Relaxed structures: P213 ZrOS(100) on R-3m RbLuO2(0001)

3 cells of ZrOS(100) on 10 of RbLuO2(0001), with [010] along [1-100]; the film is strained by +2.1% and −1.7% in the plane and −0.1% along its normal. The learned potential PET-MAD placed the film on the substrate, for up to three pairs of terminations. DFT then relaxed up to 6 Å on each side of the interface, with the rest of the substrate held and the rest of the film rigid, and the same atoms of each slab alone.

The interface (30 Lu, 102 O, 30 Rb, 42 S and 42 Zr atoms), relaxed in r2SCAN+rVV10:
246
Lattice="-5.0497 -2.9154 0 8.4161 -14.5771 0 0 0 56" pbc="T T F"
Rb 4.958 -14.633 7.129
Rb 3.274 -11.717 7.129
Rb 1.591 -8.802 7.129
Rb -0.092 -5.886 7.129
Rb -1.775 -2.971 7.129
O 4.996 -12.663 9.008
O 3.313 -9.748 9.008
O 1.63 -6.832 9.008
O -0.053 -3.917 9.008
O -1.737 -1.001 9.008
O 3.402 -15.527 9.089
O 1.719 -12.611 9.089
O 0.036 -9.696 9.089
O -1.648 -6.781 9.089
O -3.331 -3.865 9.089
Lu 6.741 -13.599 10.089
Lu 5.058 -10.683 10.089
Lu 3.375 -7.768 10.089
Lu 1.692 -4.853 10.089
Lu 0.008 -1.937 10.089
Lu 3.351 -13.613 10.193
Lu 1.668 -10.697 10.193
Lu -0.015 -7.782 10.193
Lu -1.699 -4.866 10.193
Lu -3.382 -1.951 10.193
O 5.065 -14.568 11.317
O 3.382 -11.652 11.317
O 6.707 -11.677 11.281
O 5.024 -8.761 11.281
O 1.698 -8.737 11.317
O 0.015 -5.821 11.317
O 3.34 -5.846 11.281
O -1.668 -2.906 11.317
O 1.657 -2.93 11.281
O -0.026 -0.015 11.281
Rb 3.366 -15.549 13.367
Rb 1.683 -12.634 13.367
Rb 5.05 -12.633 13.367
Rb 0 -9.718 13.367
Rb 3.366 -9.718 13.367
Rb -1.683 -6.803 13.367
Rb 1.683 -6.803 13.367
Rb -3.366 -3.887 13.367
Rb 0 -3.887 13.367
Rb -1.683 -0.972 13.367
O 3.366 -13.605 15.478
O 6.733 -13.605 15.478
O 1.683 -10.69 15.478
O 5.05 -10.69 15.478
O 0 -7.775 15.478
O 3.366 -7.775 15.478
O -1.683 -4.859 15.478
O 1.683 -4.859 15.478
O -3.366 -1.944 15.478
O 0 -1.944 15.478
Lu 5.05 -14.577 16.589
Lu 3.366 -11.662 16.589
Lu 6.733 -11.662 16.589
Lu 1.683 -8.746 16.589
Lu 5.05 -8.746 16.589
Lu 0 -5.831 16.589
Lu 3.366 -5.831 16.589
Lu -1.683 -2.915 16.589
Lu 1.683 -2.915 16.589
Lu 0 0 16.589
O 3.366 -15.549 17.7
O 1.683 -12.634 17.7
O 5.05 -12.633 17.7
O 0 -9.718 17.7
O 3.366 -9.718 17.7
O -1.683 -6.803 17.7
O 1.683 -6.803 17.7
O -3.366 -3.887 17.7
O 0 -3.887 17.7
O -1.683 -0.972 17.7
Rb 3.366 -13.605 19.811
Rb 6.733 -13.605 19.811
Rb 1.683 -10.69 19.811
Rb 5.05 -10.69 19.811
Rb 0 -7.775 19.811
Rb 3.366 -7.775 19.811
Rb -1.683 -4.859 19.811
Rb 1.683 -4.859 19.811
Rb -3.366 -1.944 19.811
Rb 0 -1.944 19.811
O 3.366 -17.484 21.886
O 1.695 -14.574 21.935
O 5.032 -14.598 21.904
O 0.013 -11.675 21.892
O 3.343 -11.672 21.909
O 1.683 -8.742 21.877
O -0.017 -5.846 21.926
O 3.356 -5.826 21.894
O -1.673 -2.929 21.874
O 1.687 -2.937 21.894
Lu 0.01 -9.719 22.942
Lu -3.355 -3.892 22.943
Lu 5.049 -12.641 23.021
Lu 3.358 -9.707 23.046
Lu -1.671 -0.994 23.034
Lu 3.347 -15.563 23.101
Lu 1.667 -12.651 23.106
Lu -1.708 -6.821 23.084
Lu 1.688 -6.817 23.057
Lu -0.007 -3.885 23.06
O 3.398 -7.761 24.033
O 0.03 -1.929 24.032
O 6.699 -13.653 24.058
O 3.409 -13.588 24.13
O 1.666 -10.677 24.108
O 5 -10.707 24.068
O -0.006 -7.797 24.11
O -1.703 -4.86 24.11
O 1.649 -4.886 24.1
O -3.36 -1.976 24.094
Rb 5.218 -14.68 26.13
Rb 3.429 -11.529 26.131
Rb -0.22 -9.789 26.099
Rb 0.082 -5.79 26.098
Rb -3.6 -3.964 26.112
S 6.907 -11.963 27.748
S 2.044 -8.08 28.093
S -0.82 -2.927 28.104
O 6.056 -15.114 29.142
O 0.533 -5.695 29.113
O 3.509 -10.797 29.151
Zr 6.809 -13.33 29.602
Zr 3.61 -8.851 29.7
Zr 0.716 -3.819 29.714
Zr 0.741 -7.24 30.296
Zr -2.112 -2.133 30.266
S -2.449 -5.083 30.51
Zr 3.557 -12.088 30.591
S 0.42 -9.997 30.585
O 5.542 -12.281 30.826
S 3.501 -14.725 30.901
O 2.582 -7.612 31.001
O -0.311 -2.721 31.048
O -0.791 -7.489 31.788
O -3.496 -2.615 31.834
O 1.944 -12.333 31.885
S 1.202 -5.242 31.933
S 6.929 -14.869 31.958
S 3.982 -10.07 32.013
Zr 6.444 -11.346 32.444
Zr 3.603 -6.465 32.363
Zr 0.805 -1.58 32.379
Zr 4.617 -15.659 33.217
Zr -1.014 -5.957 33.224
Zr 1.746 -10.774 33.273
O -0.261 -10.51 33.641
O -3.03 -5.652 33.611
O 2.597 -15.354 33.706
S 4.654 -12.99 33.732
S 1.817 -8.149 33.775
S -0.964 -3.306 33.783
S 1.211 -12.85 34.709
S -1.594 -7.991 34.709
S -4.4 -3.132 34.709
O 5.973 -15.43 34.782
O 3.167 -10.571 34.782
O 0.362 -5.712 34.782
Zr 6.722 -13.536 35.231
Zr 3.917 -8.677 35.231
Zr 1.111 -3.818 35.231
Zr 3.502 -12.156 36.081
Zr 0.696 -7.297 36.081
Zr -2.109 -2.438 36.081
O 5.52 -12.449 36.527
O 2.715 -7.59 36.527
O -0.09 -2.731 36.527
S 3.423 -14.808 36.599
S 0.618 -9.949 36.599
S -2.188 -5.09 36.599
S 6.878 -14.966 37.561
O 2.113 -12.384 37.63
S 4.072 -10.107 37.561
O -0.693 -7.525 37.63
S 1.267 -5.248 37.561
O -3.498 -2.666 37.63
Zr 6.415 -11.365 38.082
Zr 3.61 -6.506 38.082
Zr 0.804 -1.647 38.082
Zr 4.588 -15.659 38.929
Zr 1.782 -10.8 38.929
Zr -1.023 -5.941 38.929
O 2.572 -15.365 39.378
S 4.669 -13.003 39.448
O -0.234 -10.506 39.378
S 1.864 -8.144 39.448
O -3.039 -5.647 39.378
S -0.942 -3.285 39.448
S 1.211 -12.85 40.408
S -1.594 -7.991 40.408
S -4.4 -3.132 40.408
O 5.973 -15.43 40.481
O 3.167 -10.571 40.481
O 0.362 -5.712 40.481
Zr 6.722 -13.536 40.93
Zr 3.917 -8.677 40.93
Zr 1.111 -3.818 40.93
Zr 3.502 -12.156 41.78
Zr 0.696 -7.297 41.78
Zr -2.109 -2.438 41.78
O 5.52 -12.449 42.227
O 2.715 -7.59 42.227
O -0.09 -2.731 42.227
S 3.423 -14.808 42.298
S 0.618 -9.949 42.298
S -2.188 -5.09 42.298
S 6.907 -14.944 43.223
S 4.102 -10.085 43.223
S 1.297 -5.225 43.223
O 2.104 -12.393 43.36
O -0.701 -7.534 43.36
O -3.507 -2.675 43.36
Zr 6.414 -11.377 43.788
Zr 3.608 -6.518 43.788
Zr 0.803 -1.659 43.788
Zr 4.538 -15.634 44.59
Zr 1.732 -10.775 44.59
Zr -1.073 -5.916 44.59
S 4.667 -12.964 45.047
S 1.862 -8.105 45.047
S -0.944 -3.246 45.047
O 2.58 -15.247 45.191
O -0.225 -10.388 45.191
O -3.031 -5.529 45.191
O 6.03 -15.336 45.965
O 3.224 -10.477 45.965
O 0.419 -5.618 45.965
S 1.272 -12.676 46.371
S -1.533 -7.817 46.371
S -4.338 -2.958 46.371
Zr 6.611 -13.518 46.666
Zr 3.806 -8.659 46.666
Zr 1.001 -3.8 46.666
Zr 3.658 -11.898 47.339
Zr 0.852 -7.039 47.339
Zr -1.953 -2.18 47.339
O 5.466 -12.468 47.812
O 2.66 -7.609 47.812
O -0.145 -2.75 47.812
S 6.498 -14.98 48.877
S 3.693 -10.121 48.877
S 0.887 -5.262 48.877

The strained slab of P213 ZrOS(100) alone (42 O, 42 S and 42 Zr atoms), relaxed in r2SCAN+rVV10:
126
Lattice="-5.0497 -2.9154 0 8.4161 -14.5771 0 0 0 34.56" pbc="T T F"
S 4.851 -12.682 6.911
S 2.046 -7.823 6.911
S -0.76 -2.964 6.911
O 5.996 -15.396 7.984
O 3.19 -10.537 7.984
O 0.385 -5.678 7.984
Zr 6.419 -13.541 8.42
Zr 3.614 -8.682 8.42
Zr 0.808 -3.823 8.42
Zr 3.55 -12.068 9.105
Zr 0.745 -7.209 9.105
Zr -2.06 -2.35 9.105
S 3.234 -14.812 9.425
S 0.428 -9.953 9.425
S -2.377 -5.094 9.425
O 5.401 -12.505 9.823
O 2.596 -7.646 9.823
O -0.209 -2.787 9.823
O 2.027 -12.358 10.608
O -0.778 -7.499 10.608
O -3.584 -2.64 10.608
S 6.857 -14.966 10.74
S 4.051 -10.107 10.74
S 1.246 -5.248 10.74
Zr 6.408 -11.331 11.183
Zr 3.603 -6.472 11.183
Zr 0.797 -1.613 11.183
Zr 4.593 -15.681 11.995
Zr 1.787 -10.821 11.995
Zr -1.018 -5.962 11.995
O 2.577 -15.368 12.428
O -0.229 -10.509 12.428
O -3.034 -5.65 12.428
S 4.638 -13.031 12.562
S 1.833 -8.172 12.562
S -0.973 -3.313 12.562
S 1.208 -12.863 13.484
S -1.597 -8.004 13.484
S -4.403 -3.145 13.484
O 5.97 -15.442 13.557
O 3.164 -10.583 13.557
O 0.359 -5.724 13.557
Zr 6.719 -13.549 14.006
Zr 3.914 -8.69 14.006
Zr 1.109 -3.83 14.006
Zr 3.499 -12.168 14.856
Zr 0.693 -7.309 14.856
Zr -2.112 -2.45 14.856
O 5.517 -12.462 15.302
O 2.712 -7.603 15.302
O -0.093 -2.744 15.302
S 3.42 -14.821 15.374
S 0.615 -9.962 15.374
S -2.191 -5.103 15.374
S 6.875 -14.979 16.336
S 4.069 -10.12 16.336
S 1.264 -5.261 16.336
O 2.11 -12.397 16.405
O -0.696 -7.538 16.405
O -3.501 -2.679 16.405
Zr 6.412 -11.378 16.857
Zr 3.607 -6.519 16.857
Zr 0.801 -1.66 16.857
Zr 4.585 -15.672 17.704
Zr 1.779 -10.813 17.704
Zr -1.026 -5.954 17.704
O 2.569 -15.377 18.153
S 4.666 -13.016 18.223
O -0.236 -10.518 18.153
S 1.861 -8.157 18.223
O -3.042 -5.659 18.153
S -0.945 -3.298 18.223
S 1.208 -12.863 19.183
S -1.597 -8.004 19.183
S -4.403 -3.145 19.183
O 5.97 -15.442 19.256
O 3.164 -10.583 19.256
O 0.359 -5.724 19.256
Zr 6.719 -13.549 19.705
Zr 3.914 -8.69 19.705
Zr 1.109 -3.83 19.705
Zr 3.499 -12.168 20.555
Zr 0.693 -7.309 20.555
Zr -2.112 -2.45 20.555
O 5.517 -12.462 21.002
O 2.712 -7.603 21.002
O -0.093 -2.744 21.002
S 3.42 -14.821 21.073
S 0.615 -9.962 21.073
S -2.191 -5.103 21.073
S 6.904 -14.956 21.998
S 4.099 -10.097 21.998
S 1.294 -5.238 21.998
O 2.101 -12.405 22.135
O -0.704 -7.546 22.135
O -3.51 -2.687 22.135
Zr 6.411 -11.39 22.563
Zr 3.605 -6.53 22.563
Zr 0.8 -1.671 22.563
Zr 4.535 -15.646 23.365
Zr 1.73 -10.787 23.365
Zr -1.076 -5.928 23.365
S 4.664 -12.976 23.822
S 1.859 -8.117 23.822
S -0.947 -3.258 23.822
O 2.577 -15.259 23.966
O -0.228 -10.4 23.966
O -3.034 -5.542 23.966
O 6.027 -15.349 24.74
O 3.221 -10.49 24.74
O 0.416 -5.631 24.74
S 1.269 -12.688 25.146
S -1.536 -7.829 25.146
S -4.341 -2.97 25.146
Zr 6.609 -13.53 25.441
Zr 3.803 -8.671 25.441
Zr 0.998 -3.812 25.441
Zr 3.655 -11.911 26.113
Zr 0.849 -7.052 26.113
Zr -1.956 -2.193 26.113
O 5.463 -12.481 26.587
O 2.658 -7.622 26.587
O -0.148 -2.763 26.587
S 6.495 -14.992 27.652
S 3.69 -10.133 27.652
S 0.885 -5.274 27.652

The interface (30 Lu, 102 O, 30 Rb, 42 S and 42 Zr atoms), relaxed in r2SCAN+rVV10:
246
Lattice="-5.0497 -2.9154 0 8.4161 -14.5771 0 0 0 53.76" pbc="T T F"
Rb 4.958 -14.633 6.56
Rb 3.274 -11.717 6.56
Rb 1.591 -8.802 6.56
Rb -0.092 -5.886 6.56
Rb -1.775 -2.971 6.56
O 4.996 -12.663 8.439
O 3.313 -9.748 8.439
O 1.63 -6.832 8.439
O -0.053 -3.917 8.439
O -1.737 -1.001 8.439
O 3.402 -15.527 8.52
O 1.719 -12.611 8.52
O 0.036 -9.696 8.52
O -1.648 -6.781 8.52
O -3.331 -3.865 8.52
Lu 6.741 -13.599 9.519
Lu 5.058 -10.683 9.519
Lu 3.375 -7.768 9.519
Lu 1.692 -4.853 9.519
Lu 0.008 -1.937 9.519
Lu 3.351 -13.613 9.624
Lu 1.668 -10.697 9.624
Lu -0.015 -7.782 9.624
Lu -1.699 -4.866 9.624
Lu -3.382 -1.951 9.624
O 5.065 -14.568 10.748
O 3.382 -11.652 10.748
O 6.707 -11.677 10.712
O 5.024 -8.761 10.712
O 1.698 -8.737 10.748
O 0.015 -5.821 10.748
O 3.34 -5.846 10.712
O -1.668 -2.906 10.748
O 1.657 -2.93 10.712
O -0.026 -0.015 10.712
Rb 3.366 -15.549 12.797
Rb 1.683 -12.634 12.797
Rb 5.05 -12.633 12.797
Rb 0 -9.718 12.797
Rb 3.366 -9.718 12.797
Rb -1.683 -6.803 12.797
Rb 1.683 -6.803 12.797
Rb -3.366 -3.887 12.797
Rb 0 -3.887 12.797
Rb -1.683 -0.972 12.797
O 3.366 -13.605 14.908
O 6.733 -13.605 14.908
O 1.683 -10.69 14.908
O 5.05 -10.69 14.908
O 0 -7.775 14.908
O 3.366 -7.775 14.908
O -1.683 -4.859 14.908
O 1.683 -4.859 14.908
O -3.366 -1.944 14.908
O 0 -1.944 14.908
Lu 5.05 -14.577 16.02
Lu 3.366 -11.662 16.02
Lu 6.733 -11.662 16.02
Lu 1.683 -8.746 16.02
Lu 5.05 -8.746 16.02
Lu 0 -5.831 16.02
Lu 3.366 -5.831 16.02
Lu -1.683 -2.915 16.02
Lu 1.683 -2.915 16.02
Lu 0 0 16.02
O 3.366 -15.549 17.131
O 1.683 -12.634 17.131
O 5.05 -12.633 17.131
O 0 -9.718 17.131
O 3.366 -9.718 17.131
O -1.683 -6.803 17.131
O 1.683 -6.803 17.131
O -3.366 -3.887 17.131
O 0 -3.887 17.131
O -1.683 -0.972 17.131
Rb 3.366 -13.605 19.242
Rb 6.733 -13.605 19.242
Rb 1.683 -10.69 19.242
Rb 5.05 -10.69 19.242
Rb 0 -7.775 19.242
Rb 3.366 -7.775 19.242
Rb -1.683 -4.859 19.242
Rb 1.683 -4.859 19.242
Rb -3.366 -1.944 19.242
Rb 0 -1.944 19.242
O 3.368 -17.489 21.325
O 1.694 -14.592 21.317
O 5.043 -14.592 21.349
O 3.376 -11.667 21.304
O 1.663 -8.767 21.35
O 5.043 -8.736 21.324
O -3.351 -5.838 21.33
O -0.022 -5.839 21.349
O -1.674 -2.908 21.312
O -1.672 -8.743 21.375
Lu 1.694 -12.632 22.363
Lu -3.352 -3.884 22.374
Lu 3.35 -15.565 22.504
Lu 5.051 -12.629 22.473
Lu -0.028 -9.736 22.522
Lu 3.381 -9.739 22.476
Lu -1.698 -6.816 22.54
Lu 1.679 -6.808 22.461
Lu 0.001 -3.866 22.47
Lu -1.667 -0.981 22.483
O 3.363 -13.605 23.534
O 6.705 -13.622 23.516
O 1.69 -10.735 23.533
O 5.085 -10.684 23.477
O 3.326 -7.818 23.518
O 1.636 -4.871 23.509
O -3.358 -1.959 23.543
O 0.039 -1.924 23.497
O 0.033 -7.756 23.587
O -1.693 -4.833 23.55
Rb 5.141 -14.547 25.488
Rb 1.564 -12.872 25.505
Rb 1.73 -8.91 25.487
Rb 0.024 -5.57 25.527
Rb -3.525 -3.9 25.526
S 3.029 -16.083 28.145
S 0.236 -11.205 28.204
S -2.601 -6.382 28.186
O 5.095 -13.863 28.344
O 2.314 -8.997 28.348
O -0.521 -4.172 28.314
Zr 5.886 -12.271 29.077
Zr 3.082 -7.385 29.065
Zr 0.245 -2.568 29.056
Zr 5.048 -15.44 29.615
Zr 2.273 -10.563 29.626
Zr -0.563 -5.723 29.616
O 4.376 -10.955 29.827
O 1.551 -6.098 29.826
O -1.263 -1.244 29.819
S 2.351 -13.237 30.09
S -0.461 -8.375 30.103
S -3.284 -3.531 30.076
O 3.746 -15.722 31.206
S 5.746 -13.482 31.221
O 0.967 -10.847 31.22
S 2.951 -8.602 31.218
O -1.865 -5.997 31.212
S 0.122 -3.761 31.21
Zr 8.04 -14.749 31.482
Zr 5.25 -9.869 31.488
Zr 2.428 -5.021 31.49
Zr 3.362 -14.141 32.491
Zr 0.555 -9.276 32.495
Zr -2.253 -4.421 32.492
O 1.36 -13.85 32.858
S 3.501 -11.492 32.935
O -1.45 -8.989 32.863
S 0.69 -6.631 32.937
O -4.257 -4.138 32.856
S -2.117 -1.777 32.935
S 2.826 -16.204 33.921
S 0.02 -11.345 33.921
S -2.785 -6.486 33.921
O 4.782 -13.925 33.994
O 1.977 -9.066 33.994
O -0.829 -4.207 33.994
Zr 5.532 -12.031 34.443
Zr 2.726 -7.172 34.443
Zr -0.079 -2.313 34.443
Zr 5.117 -15.509 35.293
Zr 2.311 -10.65 35.293
Zr -0.494 -5.791 35.293
O 4.33 -10.944 35.739
O 1.524 -6.085 35.739
O -1.281 -1.226 35.739
S 2.232 -13.303 35.811
S -0.573 -8.444 35.811
S -3.378 -3.585 35.811
O 3.727 -15.738 36.842
S 5.687 -13.461 36.773
O 0.922 -10.879 36.842
S 2.882 -8.602 36.773
O -1.883 -6.02 36.842
S 0.076 -3.743 36.773
Zr 8.03 -14.719 37.294
Zr 5.224 -9.86 37.294
Zr 2.419 -5.001 37.294
Zr 3.397 -14.154 38.141
Zr 0.592 -9.295 38.141
Zr -2.214 -4.436 38.141
O 1.381 -13.86 38.59
O -1.424 -9 38.59
O -4.23 -4.141 38.59
S 3.478 -11.498 38.66
S 0.673 -6.639 38.66
S -2.132 -1.78 38.66
S 2.826 -16.204 39.62
S 0.02 -11.345 39.62
S -2.785 -6.486 39.62
O 4.782 -13.925 39.694
O 1.977 -9.066 39.694
O -0.829 -4.207 39.694
Zr 5.532 -12.031 40.142
Zr 2.726 -7.172 40.142
Zr -0.079 -2.313 40.142
Zr 5.117 -15.509 40.992
Zr 2.311 -10.65 40.992
Zr -0.494 -5.791 40.992
O 4.33 -10.944 41.439
O 1.524 -6.085 41.439
O -1.281 -1.226 41.439
S 2.232 -13.303 41.51
S -0.573 -8.444 41.51
S -3.378 -3.585 41.51
S 5.667 -13.483 42.494
S 2.862 -8.624 42.494
S 0.056 -3.765 42.494
O 3.725 -15.707 42.569
O 0.92 -10.848 42.569
O -1.886 -5.989 42.569
Zr 8.037 -14.678 42.937
Zr 5.231 -9.819 42.937
Zr 2.426 -4.96 42.937
Zr 3.395 -14.184 43.961
Zr 0.589 -9.325 43.961
Zr -2.216 -4.466 43.961
O 1.331 -13.897 44.198
S 3.456 -11.567 44.227
O -1.474 -9.038 44.198
S 0.65 -6.707 44.227
O -4.279 -4.179 44.198
S -2.155 -1.849 44.227
S 2.732 -16.279 45.319
S -0.073 -11.421 45.319
S -2.879 -6.562 45.319
O 4.805 -13.99 45.58
O 2 -9.131 45.58
O -0.805 -4.272 45.58
Zr 5.512 -11.966 45.81
Zr 2.707 -7.107 45.81
Zr -0.099 -2.248 45.81
Zr 5.166 -15.944 46.398
Zr 2.36 -11.085 46.398
Zr -0.445 -6.226 46.398
O 4.146 -11.2 47.072
O 1.34 -6.341 47.072
O -1.465 -1.482 47.072
S 2.066 -13.458 47.2
S -0.739 -8.598 47.2
S -3.544 -3.74 47.2

The strained slab of P213 ZrOS(100) alone (42 O, 42 S and 42 Zr atoms), relaxed in r2SCAN+rVV10:
126
Lattice="-5.0497 -2.9154 0 8.4161 -14.5771 0 0 0 32" pbc="T T F"
S 3.009 -16.196 6.572
O 5.09 -13.962 6.64
S 0.204 -11.337 6.572
O 2.285 -9.103 6.64
S -2.601 -6.478 6.572
O -0.52 -4.244 6.639
Zr 5.861 -12.338 7.282
Zr 3.057 -7.478 7.282
Zr 0.251 -2.619 7.282
Zr 5.072 -15.506 7.917
Zr 2.267 -10.646 7.917
Zr -0.538 -5.787 7.917
O 4.369 -11.049 8.138
O 1.564 -6.19 8.138
O -1.242 -1.331 8.139
S 2.34 -13.318 8.389
S -0.465 -8.459 8.389
S -3.27 -3.6 8.389
O 3.785 -15.764 9.524
S 5.755 -13.515 9.481
O 0.98 -10.905 9.524
S 2.95 -8.656 9.481
O -1.825 -6.046 9.524
S 0.145 -3.797 9.481
Zr 8.05 -14.777 9.753
Zr 5.245 -9.918 9.753
Zr 2.44 -5.059 9.754
Zr 3.359 -14.177 10.771
Zr 0.554 -9.318 10.771
Zr -2.251 -4.459 10.771
O 1.352 -13.883 11.139
O -1.453 -9.024 11.139
O -4.259 -4.165 11.139
S 3.5 -11.527 11.223
S 0.694 -6.668 11.223
S -2.111 -1.809 11.223
S 2.825 -16.239 12.204
S 0.019 -11.38 12.204
S -2.786 -6.521 12.204
O 4.781 -13.96 12.277
O 1.975 -9.101 12.277
O -0.83 -4.242 12.277
Zr 5.53 -12.066 12.725
Zr 2.725 -7.207 12.725
Zr -0.08 -2.348 12.725
Zr 5.115 -15.544 13.575
Zr 2.31 -10.685 13.575
Zr -0.495 -5.827 13.575
O 4.329 -10.979 14.022
O 1.523 -6.12 14.022
O -1.282 -1.261 14.022
S 2.231 -13.338 14.093
S -0.574 -8.479 14.093
S -3.38 -3.62 14.093
O 3.726 -15.773 15.124
S 5.686 -13.496 15.056
O 0.921 -10.914 15.124
S 2.881 -8.637 15.056
O -1.885 -6.055 15.124
S 0.075 -3.778 15.056
Zr 8.029 -14.754 15.576
Zr 5.223 -9.895 15.576
Zr 2.418 -5.036 15.576
Zr 3.396 -14.19 16.423
Zr 0.59 -9.33 16.423
Zr -2.215 -4.471 16.423
O 1.38 -13.895 16.873
S 3.477 -11.533 16.942
O -1.425 -9.036 16.873
S 0.672 -6.674 16.942
O -4.231 -4.177 16.873
S -2.134 -1.815 16.942
S 2.825 -16.239 17.903
S 0.019 -11.38 17.903
S -2.786 -6.521 17.903
O 4.781 -13.96 17.976
O 1.975 -9.101 17.976
O -0.83 -4.242 17.976
Zr 5.53 -12.066 18.424
Zr 2.725 -7.207 18.424
Zr -0.08 -2.348 18.424
Zr 5.115 -15.544 19.275
Zr 2.31 -10.685 19.275
Zr -0.495 -5.827 19.275
O 4.329 -10.979 19.721
O 1.523 -6.12 19.721
O -1.282 -1.261 19.721
S 2.231 -13.338 19.792
S -0.574 -8.479 19.792
S -3.38 -3.62 19.792
S 5.666 -13.518 20.776
S 2.861 -8.659 20.776
S 0.055 -3.8 20.776
O 3.724 -15.742 20.852
O 0.919 -10.883 20.852
O -1.887 -6.024 20.852
Zr 8.035 -14.713 21.219
Zr 5.23 -9.854 21.219
Zr 2.425 -4.995 21.219
Zr 3.394 -14.219 22.243
Zr 0.588 -9.36 22.243
Zr -2.217 -4.501 22.243
O 1.33 -13.932 22.48
S 3.455 -11.602 22.509
O -1.475 -9.073 22.48
S 0.649 -6.743 22.509
O -4.281 -4.214 22.48
S -2.156 -1.884 22.509
S 2.731 -16.315 23.602
S -0.074 -11.456 23.602
S -2.88 -6.597 23.602
O 4.804 -14.025 23.862
O 1.999 -9.166 23.862
O -0.807 -4.307 23.862
Zr 5.511 -12.001 24.093
Zr 2.705 -7.142 24.093
Zr -0.1 -2.283 24.093
Zr 5.165 -15.979 24.681
Zr 2.359 -11.12 24.681
Zr -0.446 -6.261 24.681
O 4.145 -11.235 25.354
O 1.339 -6.376 25.354
O -1.466 -1.517 25.354
S 2.065 -13.493 25.482
S -0.74 -8.634 25.482
S -3.545 -3.775 25.482
